Relaxed structures: I-42m Cu2HgGeS4(001) on P-4m2 InGaP2(001) [zincblende (100)]

1 cell of Cu2HgGeS4(001) on 2 of InGaP2(001), with [100] along [110]; the film is strained by +2.6% and +2.6% in the plane and −3.6% along its normal. The learned potential PET-MAD placed the film on the substrate, for up to three pairs of terminations. DFT then relaxed up to 6 Å on each side of the interface, with the rest of the substrate held and the rest of the film rigid, and the same atoms of each slab alone.

The interface (10 Cu, 8 Ga, 5 Ge, 5 Hg, 8 In, 16 P and 20 S atoms), relaxed in r2SCAN+rVV10:
72
Lattice="3.9847 3.9847 0 -3.9847 3.9847 0 0 0 60.48" pbc="T T F"
In -0.005 0.008 7.314
P -0.003 2.363 7.65
P -0.003 5.621 7.651
Ga 1.988 1.993 9.042
Ga 1.987 5.978 9.041
P -2.006 3.985 10.374
P 2.007 3.985 10.374
In 0 0 11.921
In 0 3.985 11.921
P 0 1.992 13.469
P 0 5.977 13.469
Ga -1.992 1.992 14.775
Ga 1.992 1.992 14.775
P -1.992 3.985 16.082
P 1.992 3.985 16.082
In 0 0 17.63
In 0 3.985 17.63
P 0 1.992 19.178
P 0 5.977 19.178
Ga -1.992 1.992 20.485
Ga 1.992 1.992 20.485
P -1.992 3.985 21.791
P 1.992 3.985 21.791
In 0 0 23.339
In 0 3.985 23.339
P -0.011 2.002 24.885
P 0.012 5.967 24.885
Ga -1.992 1.991 26.216
Ga -1.992 5.976 26.162
P 2.195 3.947 27.509
P -2.193 4.02 27.509
In 0.001 3.982 28.588
Cu 0.001 7.965 28.847
S -0.159 1.878 30.219
S 0.158 6.085 30.221
Hg -1.994 5.973 31.638
Ge 1.993 5.973 31.552
S -1.99 3.763 32.954
S 1.99 4.199 32.954
Cu 0 3.982 34.093
Cu 0 7.965 34.089
S 0.204 1.99 35.226
S -0.203 5.973 35.23
Ge -1.993 5.971 36.606
Hg 1.994 5.968 36.604
S 1.992 3.775 37.983
S -1.996 4.181 37.98
Cu -0.003 3.98 39.121
Cu 3.983 3.982 39.122
S -0.203 1.988 40.262
S 0.204 5.975 40.259
Hg -1.991 5.968 41.636
Ge 1.992 5.971 41.638
S -1.992 3.775 43.016
S 1.989 4.181 43.013
Cu -0.002 3.982 44.155
Cu -0.003 7.965 44.153
S 0.204 1.99 45.291
S -0.203 5.973 45.295
Ge -1.993 5.971 46.671
Hg 1.994 5.968 46.669
S 1.992 3.775 48.048
S -1.996 4.181 48.045
Cu -0.004 3.976 49.182
Cu 3.981 3.983 49.185
S -0.186 1.988 50.312
S 0.186 5.972 50.303
Ge 1.989 5.968 51.663
Hg -1.987 5.963 51.806
S -1.881 3.722 53.095
S 1.869 4.227 53.091
Cu -0.006 7.957 53.192

The strained slab of I-42m Cu2HgGeS4(001) alone (10 Cu, 5 Ge, 5 Hg and 20 S atoms), relaxed in r2SCAN+rVV10:
40
Lattice="3.9847 3.9847 0 -3.9847 3.9847 0 0 0 38.4" pbc="T T F"
Cu -3.984 3.983 7.63
S -0.254 2.106 7.726
S 0.251 5.86 7.727
Hg -1.994 5.968 9.049
Ge 1.992 5.972 9.16
S -1.992 3.787 10.522
S 1.99 4.17 10.519
Cu -0.002 7.963 11.65
Cu 0 3.98 11.657
S 0.202 1.988 12.79
S -0.205 5.97 12.794
Ge -1.995 5.969 14.17
Hg 1.992 5.965 14.168
S 1.991 3.773 15.547
S -1.998 4.179 15.544
Cu -0.005 3.978 16.684
Cu -0.004 7.964 16.686
S -0.205 1.986 17.826
S 0.202 5.973 17.822
Hg -1.992 5.965 19.2
Ge 1.99 5.969 19.202
S -1.994 3.773 20.579
S 1.987 4.179 20.576
Cu -0.004 3.98 21.718
Cu -0.005 7.963 21.717
S 0.202 1.988 22.855
S -0.205 5.97 22.858
Ge -1.995 5.969 24.234
Hg 1.992 5.965 24.232
S 1.991 3.773 25.611
S -1.998 4.179 25.609
Cu -0.006 3.974 26.746
Cu 3.979 3.981 26.749
S -0.188 1.986 27.876
S 0.184 5.97 27.867
Ge 1.987 5.965 29.227
Hg -1.988 5.961 29.37
S -1.883 3.72 30.659
S 1.868 4.225 30.655
Cu -0.008 7.954 30.755

The interface (10 Cu, 8 Ga, 5 Ge, 5 Hg, 8 In, 16 P and 20 S atoms), relaxed in r2SCAN+rVV10:
72
Lattice="3.9847 3.9847 0 -3.9847 3.9847 0 0 0 60.48" pbc="T T F"
Ga -1.991 5.976 7.347
P -1.991 3.791 7.433
P 1.992 4.178 7.433
In -0.001 3.982 9.073
In -0.001 7.968 9.071
P -0.002 1.989 10.632
P 0.003 5.975 10.632
Ga -1.992 1.992 11.929
Ga 1.992 1.992 11.929
P -1.992 3.985 13.235
P 1.992 3.985 13.235
In 0 0 14.783
In 0 3.985 14.783
P 0 1.992 16.331
P 0 5.977 16.331
Ga -1.992 1.992 17.638
Ga 1.992 1.992 17.638
P -1.992 3.985 18.944
P 1.992 3.985 18.944
In 0 0 20.492
In 0 3.985 20.492
P 0 1.992 22.041
P 0 5.977 22.041
Ga -1.992 1.992 23.347
Ga 1.992 1.992 23.347
P -1.968 3.988 24.647
P 1.972 3.981 24.647
In -3.983 3.983 26.147
In 0.002 3.983 26.239
P 0.093 1.94 27.757
P -0.087 6.025 27.757
Ga -1.989 1.991 28.686
Cu -1.989 5.971 28.956
S -1.838 3.992 30.204
S 1.842 3.97 30.201
Ge 0.003 3.979 31.528
Hg -0.001 7.962 31.615
S 0.014 2.208 32.931
S -0.008 5.75 32.932
Cu -1.989 5.97 34.073
Cu 1.996 5.972 34.055
S -2.193 3.978 35.205
S 2.199 3.98 35.201
Hg 0.004 3.973 36.579
Ge 0.002 7.961 36.581
S 0.003 1.78 37.958
S -0.001 6.171 37.955
Cu -1.992 5.972 39.097
Cu 1.992 5.97 39.096
S -1.786 3.98 40.234
S 1.792 3.978 40.237
Ge 0.002 3.976 41.613
Hg 0.004 7.958 41.611
S -0.001 2.186 42.988
S 0.003 5.765 42.99
Cu -1.993 5.97 44.128
Cu 1.993 5.972 44.13
S -2.193 3.978 45.27
S 2.199 3.98 45.266
Hg 0.004 3.973 46.644
Ge 0.002 7.961 46.646
S 0.003 1.78 48.023
S -0.001 6.171 48.02
Cu -1.994 5.973 49.16
Cu 1.991 5.966 49.157
S -1.804 3.978 50.278
S 1.809 3.978 50.287
Ge -0.001 3.973 51.638
Hg 0.009 7.953 51.781
S -0.12 2.232 53.066
S 0.114 5.712 53.07
Cu -1.996 5.962 53.166
